Relaxed crystal structures

Cs3SbO4 (Pnma), relaxed in r2SCAN+rVV10:
{"group": "Pnma", "cell": {"a": 12.766, "b": 9.147, "c": 6.795}, "sites": [["Cs", "4c", 0.076, 0.25, 0.1494], ["Cs", "8d", 0.1467, 0.0056, 0.6997], ["Sb", "4c", 0.3883, 0.25, 0.7733], ["O", "4c", 0.0054, 0.25, 0.5561], ["O", "4c", 0.2662, 0.25, 0.9303], ["O", "8d", 0.1101, 0.5798, 0.117]]}

Cs3AsO4 (Pnma), relaxed in r2SCAN+rVV10:
{"group": "Pnma", "cell": {"a": 12.424, "b": 8.968, "c": 6.563}, "sites": [["Cs", "4c", 0.0767, 0.25, 0.1443], ["Cs", "8d", 0.1451, 0.0061, 0.6874], ["As", "4c", 0.3874, 0.25, 0.7712], ["O", "4c", 0.9921, 0.25, 0.5606], ["O", "4c", 0.2708, 0.25, 0.908], ["O", "8d", 0.1067, 0.5937, 0.1255]]}

Rb3TaO4 (Pnma), relaxed in r2SCAN+rVV10:
{"group": "Pnma", "cell": {"a": 11.971, "b": 8.764, "c": 6.603}, "sites": [["Rb", "4c", 0.0723, 0.25, 0.1558], ["Rb", "8d", 0.1554, 0.0063, 0.7338], ["Ta", "4c", 0.3991, 0.25, 0.7944], ["O", "4c", 0.0331, 0.25, 0.564], ["O", "4c", 0.2791, 0.25, 0.9736], ["O", "8d", 0.1078, 0.5767, 0.1346]]}

Rb3TaO4 (P213), relaxed in r2SCAN+rVV10:
{"group": "P2_13", "cell": {"a": 8.792}, "sites": [["Ta", "4a", -0.013, -0.013, -0.013], ["Rb", "4a", 0.2835, 0.2835, 0.2835], ["Rb", "4a", 0.7583, 0.7583, 0.7583], ["Rb", "4a", 0.5297, 0.5297, 0.5297], ["O", "4a", 0.1078, 0.1078, 0.1078], ["O", "12b", 0.0404, 0.008, 0.7836]]}

Rb3TaO4 (I-42m), relaxed in r2SCAN+rVV10:
{"group": "I-42m", "cell": {"a": 6.885, "c": 7.442}, "sites": [["Ta", "2a", 0, 0, 0], ["Rb", "2b", 0, 0, 0.5], ["Rb", "4d", 0, 0.5, 0.25], ["O", "8i", 0.1562, 0.1562, 0.1432]]}

Rb3TaO4 (Pmn21), relaxed in r2SCAN+rVV10:
{"group": "Pmn2_1", "cell": {"a": 8.377, "b": 7.217, "c": 6.287}, "sites": [["Rb", "4b", 0.2394, 0.3205, 0.986], ["Rb", "2a", 0.5, 0.8378, 0.982], ["Ta", "2a", 0, 0.8201, 0.0062], ["O", "4b", 0.1838, 0.6965, 0.9189], ["O", "2a", 0, 0.0642, 0.9111], ["O", "2a", 0.5, 0.1769, 0.8002]]}

Rb3TaO4 (Pnma), relaxed in r2SCAN+rVV10:
{"group": "Pnma", "cell": {"a": 14.558, "b": 8.414, "c": 6.228}, "sites": [["Rb", "8d", 0.1616, 0.4888, 0.2705], ["Rb", "4c", 0.4202, 0.75, 0.2371], ["Ta", "4c", 0.4099, 0.25, 0.2952], ["O", "8d", 0.3486, 0.0668, 0.2079], ["O", "4c", 0.5315, 0.25, 0.2032], ["O", "4c", 0.4106, 0.25, 0.5919]]}

Rb3TaO4 (Cmc21), relaxed in r2SCAN+rVV10:
{"group": "Cmc2_1", "cell": {"a": 17.56, "b": 12.639, "c": 12.685}, "sites": [["Rb", "4a", 0, 0.2063, 0], ["Rb", "4a", 0, 0.2105, 0.4638], ["Rb", "8b", 0.1221, 0.2916, 0.2266], ["Rb", "8b", 0.1217, 0.4855, -0.0001], ["Rb", "8b", 0.1292, 0.2513, 0.7424], ["Rb", "8b", 0.143, 0.0085, 0.9974], ["Rb", "8b", 0.2417, 0.0275, 0.2556], ["Ta", "4a", 0, 0.008, 0.2299], ["Ta", "4a", 0, 0.479, 0.713], ["Ta", "8b", 0.2492, 0.2385, 0.5091], ["O", "4a", 0, 0.0272, 0.5869], ["O", "4a", 0, 0.1547, 0.2369], ["O", "4a", 0, 0.3552, 0.6343], ["O", "4a", 0, 0.4063, 0.1222], ["O", "8b", 0.0869, 0.045, 0.794], ["O", "8b", 0.0895, 0.4875, 0.7908], ["O", "8b", 0.1505, 0.256, 0.9641], ["O", "8b", 0.184, 0.1976, 0.401], ["O", "8b", 0.225, 0.368, 0.569], ["O", "8b", 0.2432, 0.1366, 0.6135]]}

Rb3TaO4 (Cm), relaxed in r2SCAN+rVV10:
{"group": "Cm", "cell": {"a": 12.663, "b": 17.262, "c": 6.503, "beta": 92.89}, "sites": [["Rb", "2a", 0, 0, 0], ["Rb", "2a", 0.4284, 0, 0.8727], ["Rb", "4b", 0.0019, 0.3661, 0.4501], ["Rb", "4b", 0.2036, 0.3857, 0.9487], ["Rb", "4b", 0.2328, 0.1408, 0.0102], ["Rb", "4b", 0.2329, 0.2452, 0.4829], ["Rb", "4b", 0.4625, 0.3748, 0.5131], ["Ta", "2a", 0.2146, 0, 0.5203], ["Ta", "2a", 0.7299, 0, 0.509], ["Ta", "4b", 0.4858, 0.2447, 0.9606], ["O", "2a", 0.0837, 0, 0.3818], ["O", "2a", 0.1926, 0, 0.8025], ["O", "2a", 0.6019, 0, 0.6362], ["O", "2a", 0.8357, 0, 0.7152], ["O", "4b", 0.0433, 0.2058, 0.1936], ["O", "4b", 0.0808, 0.2451, 0.7546], ["O", "4b", 0.24, 0.409, 0.359], ["O", "4b", 0.2904, 0.0887, 0.4594], ["O", "4b", 0.3559, 0.283, 0.8633], ["O", "4b", 0.4704, 0.1409, 0.0235]]}

Rb3TaO4 (P-1), relaxed in r2SCAN+rVV10:
{"group": "P-1", "cell": {"a": 6.489, "b": 10.366, "c": 10.704, "alpha": 73.77, "beta": 87.45, "gamma": 86.36}, "sites": [["Rb", "2i", 0.1316, 0.1811, 0.0357], ["Rb", "2i", 0.1829, 0.3574, 0.6352], ["Rb", "2i", 0.2432, 0.1146, 0.3814], ["Rb", "2i", 0.2456, 0.5808, 0.8814], ["Rb", "2i", 0.29, 0.7176, 0.5136], ["Rb", "2i", 0.3553, 0.8343, 0.1551], ["Ta", "2i", 0.2177, 0.0054, 0.735], ["Ta", "2i", 0.2439, 0.4788, 0.2388], ["O", "2i", 0.031, 0.8984, 0.3142], ["O", "2i", 0.0829, 0.3963, 0.3824], ["O", "2i", 0.0875, 0.6223, 0.1359], ["O", "2i", 0.1915, 0.8374, 0.7114], ["O", "2i", 0.2646, 0.9939, 0.9077], ["O", "2i", 0.3196, 0.3594, 0.1424], ["O", "2i", 0.4293, 0.0973, 0.6319], ["O", "2i", 0.4785, 0.5425, 0.29]]}

Rb3AsO4 (Pnma), relaxed in r2SCAN+rVV10:
{"group": "Pnma", "cell": {"a": 11.84, "b": 8.523, "c": 6.32}, "sites": [["Rb", "4c", 0.07, 0.25, 0.1382], ["Rb", "8d", 0.1447, 0.0063, 0.6954], ["As", "4c", 0.3861, 0.25, 0.7797], ["O", "4c", 0.9974, 0.25, 0.5494], ["O", "4c", 0.2655, 0.25, 0.9256], ["O", "8d", 0.1092, 0.586, 0.1278]]}

Rb3TaO4 (Pnma), relaxed in r2SCAN:
{"group": "Pnma", "cell": {"a": 12.165, "b": 8.822, "c": 6.633}, "sites": [["Rb", "4c", 0.0745, 0.25, 0.1583], ["Rb", "8d", 0.1545, 0.008, 0.7312], ["Ta", "4c", 0.3971, 0.25, 0.7916], ["O", "4c", 0.0289, 0.25, 0.5665], ["O", "4c", 0.2787, 0.25, 0.9695], ["O", "8d", 0.1099, 0.5777, 0.1324]]}

Rb3TaO4 (Pmmn), relaxed in r2SCAN:
{"group": "Pmmn", "origin": 2, "cell": {"a": 8.605, "b": 6.381, "c": 6.521}, "sites": [["Ta", "2a", 0.25, 0.25, 0.7843], ["Rb", "2b", 0.25, 0.75, 0.288], ["Rb", "4f", -0.0059, 0.25, 0.2155], ["O", "4f", 0.0706, 0.25, 0.6273], ["O", "4e", 0.25, 0.0166, 0.9549]]}

Cs3BiO4 (Pnma), relaxed in r2SCAN+rVV10:
{"group": "Pnma", "cell": {"a": 12.899, "b": 9.265, "c": 6.911}, "sites": [["Cs", "4c", 0.074, 0.25, 0.1485], ["Cs", "8d", 0.1488, 0.0056, 0.7032], ["Bi", "4c", 0.3895, 0.25, 0.7758], ["O", "4c", 0.0142, 0.25, 0.5503], ["O", "4c", 0.2631, 0.25, 0.9446], ["O", "8d", 0.1116, 0.5716, 0.1132]]}
